Relaxed structures: P21/m HfS3(001) on F-43m TiPtSn(110)

3 cells of HfS3(001) on 2 of TiPtSn(110), with [1-10] along [001]; the film is strained by −0.7% and −1.0% in the plane and +0.7% along its normal. The learned potential PET-MAD placed the film on the substrate, for up to three pairs of terminations. DFT then relaxed up to 6 Å on each side of the interface, with the rest of the substrate held and the rest of the film rigid, and the same atoms of each slab alone.

The interface (18 Hf, 22 Pt, 54 S, 22 Sn and 22 Ti atoms), relaxed in r2SCAN+rVV10:
138
Lattice="0 6.1785 0 -8.7377 0 0 0 0 61.44" pbc="T T F"
Sn -8.734 2.91 6.631
Sn -4.365 2.91 6.631
Pt -6.55 4.555 6.989
Pt -2.181 4.555 6.989
Ti -8.734 6.031 6.987
Ti -4.365 6.031 6.987
Pt -4.37 1.533 9.027
Pt -0.001 1.533 9.027
Ti -6.552 3.078 8.985
Ti -2.183 3.078 8.985
Sn -6.553 0.023 9.062
Sn -2.184 0.023 9.062
Sn -4.369 3.086 11.198
Sn 0 3.086 11.198
Pt -6.555 4.632 11.205
Pt -2.186 4.632 11.205
Ti -8.736 6.177 11.219
Ti -4.368 6.177 11.219
Sn -6.553 0 13.379
Sn -2.184 0 13.379
Pt -4.369 1.545 13.379
Pt 0 1.545 13.379
Ti -6.553 3.089 13.379
Ti -2.184 3.089 13.379
Ti -4.369 0 15.564
Ti 0 0 15.564
Sn -4.369 3.089 15.564
Sn 0 3.089 15.564
Pt -6.553 4.634 15.564
Pt -2.184 4.634 15.564
Sn -6.553 0 17.748
Sn -2.184 0 17.748
Pt -4.369 1.545 17.748
Pt 0 1.545 17.748
Ti -6.553 3.089 17.748
Ti -2.184 3.089 17.748
Ti -4.369 0 19.933
Ti 0 0 19.933
Sn -4.369 3.089 19.933
Sn 0 3.089 19.933
Pt -6.553 4.634 19.933
Pt -2.184 4.634 19.933
Sn -6.553 0 22.117
Sn -2.184 0 22.117
Pt -4.369 1.545 22.117
Pt 0 1.545 22.117
Ti -6.553 3.089 22.117
Ti -2.184 3.089 22.117
Sn -8.723 3.091 24.294
Sn -4.355 3.088 24.297
Pt -6.539 4.631 24.294
Pt -2.172 4.631 24.293
Ti -8.726 6.175 24.292
Ti -4.356 6.173 24.294
Sn -6.534 0.028 26.445
Sn -2.153 0.019 26.449
Pt -8.715 1.526 26.466
Pt -4.339 1.525 26.477
Ti -6.529 3.101 26.492
Ti -2.144 3.099 26.483
Sn -4.3 3.22 28.506
Sn -8.665 3.137 28.566
Pt -6.506 4.715 28.574
Pt -2.094 4.718 28.593
Ti -8.716 6.167 28.724
Ti -4.347 6.175 28.657
S -4.995 0.756 30.918
S -0.625 0.75 31.012
S -8.096 2.54 31.124
S -3.738 2.592 31.075
S -6.618 4.686 31.061
S -2.216 4.716 31.055
Hf -2.883 0.603 32.518
Hf -5.888 2.668 32.529
Hf -0.001 4.707 32.477
S -7.278 0.59 33.475
S -1.475 2.662 33.474
S -4.383 4.73 33.472
S -4.38 1.625 34.373
S -7.317 3.702 34.395
S -1.456 5.753 34.373
Hf -0.011 1.631 35.327
Hf -2.923 3.69 35.327
Hf -5.836 5.75 35.327
S -6.687 1.451 36.882
S -2.069 1.825 36.895
S -0.862 3.511 36.882
S -4.981 3.884 36.895
S -3.775 5.57 36.882
S -7.894 5.944 36.895
S -4.459 1.514 39.962
S -8.57 1.884 39.981
S -7.372 3.573 39.962
S -2.745 3.944 39.981
S -1.547 5.633 39.962
S -5.658 6.003 39.981
Hf -6.509 1.706 41.533
Hf -0.684 3.766 41.533
Hf -3.596 5.825 41.533
S -2.142 1.707 42.447
S -5.054 3.767 42.447
S -7.967 5.826 42.447
S -5.052 0.678 43.395
S -7.964 2.738 43.395
S -2.139 4.798 43.395
Hf -0.684 0.678 44.309
Hf -3.597 2.737 44.309
Hf -6.509 4.797 44.309
S -7.361 0.499 45.864
S -2.743 0.872 45.877
S -1.536 2.558 45.864
S -5.655 2.932 45.877
S -4.449 4.618 45.864
S -8.568 4.991 45.877
S -5.133 0.561 48.944
S -8.046 2.621 48.944
S -2.221 4.68 48.944
S -0.506 0.931 48.963
S -3.419 2.991 48.963
S -6.331 5.05 48.963
Hf -7.183 0.754 50.515
Hf -1.357 2.813 50.515
Hf -4.27 4.873 50.515
S -2.814 0.753 51.423
S -5.726 2.813 51.423
S -8.639 4.872 51.423
S -8.639 1.785 52.367
S -2.813 3.845 52.367
S -5.726 5.904 52.367
Hf -4.27 1.784 53.279
Hf -7.183 3.843 53.279
Hf -1.358 5.902 53.279
S -2.213 1.607 54.831
S -6.322 1.97 54.848
S -5.126 3.667 54.831
S -0.497 4.029 54.848
S -8.039 5.726 54.831
S -3.41 6.089 54.848

The strained slab of P21/m HfS3(001) alone (18 Hf and 54 S atoms), relaxed in r2SCAN+rVV10:
72
Lattice="0 6.1785 0 -8.7377 0 0 0 0 38.4" pbc="T T F"
S -0.791 0.4 7.268
S -4.903 0.758 7.262
S -3.704 2.459 7.268
S -7.815 2.817 7.262
S -6.616 4.519 7.268
S -1.99 4.877 7.262
Hf -2.849 0.577 8.825
Hf -5.761 2.636 8.825
Hf -8.674 4.696 8.825
S -7.218 0.576 9.743
S -1.392 2.636 9.743
S -4.305 4.695 9.743
S -4.305 1.605 10.69
S -7.218 3.665 10.69
S -1.393 5.724 10.69
Hf -8.674 1.604 11.606
Hf -2.848 3.664 11.606
Hf -5.761 5.723 11.606
S -6.613 1.425 13.16
S -1.994 1.799 13.174
S -0.788 3.485 13.16
S -4.907 3.858 13.174
S -3.7 5.544 13.16
S -7.819 5.918 13.174
S -4.385 1.488 16.241
S -7.297 3.547 16.241
S -1.472 5.607 16.241
S -8.496 1.858 16.26
S -2.671 3.917 16.26
S -5.583 5.977 16.26
Hf -6.434 1.68 17.812
Hf -0.609 3.74 17.812
Hf -3.522 5.799 17.812
S -2.067 1.681 18.726
S -4.979 3.74 18.726
S -7.892 5.8 18.726
S -4.977 0.652 19.673
S -7.889 2.712 19.673
S -2.064 4.771 19.673
Hf -0.61 0.652 20.588
Hf -3.522 2.711 20.588
Hf -6.435 4.771 20.588
S -7.286 0.472 22.142
S -1.461 2.532 22.142
S -4.374 4.591 22.142
S -2.668 0.846 22.156
S -5.58 2.905 22.156
S -8.493 4.965 22.156
S -5.059 0.535 25.223
S -0.432 0.905 25.242
S -7.971 2.595 25.223
S -3.344 2.965 25.242
S -2.146 4.654 25.223
S -6.257 5.024 25.242
Hf -7.108 0.728 26.794
Hf -1.283 2.787 26.794
Hf -4.195 4.847 26.794
S -2.739 0.727 27.701
S -5.652 2.787 27.701
S -8.564 4.846 27.701
S -8.564 1.759 28.646
S -2.739 3.818 28.646
S -5.651 5.878 28.646
Hf -4.196 1.757 29.558
Hf -7.109 3.817 29.558
Hf -1.283 5.876 29.558
S -2.139 1.581 31.11
S -6.248 1.944 31.127
S -5.051 3.64 31.11
S -0.423 4.003 31.127
S -7.964 5.7 31.11
S -3.335 6.063 31.127
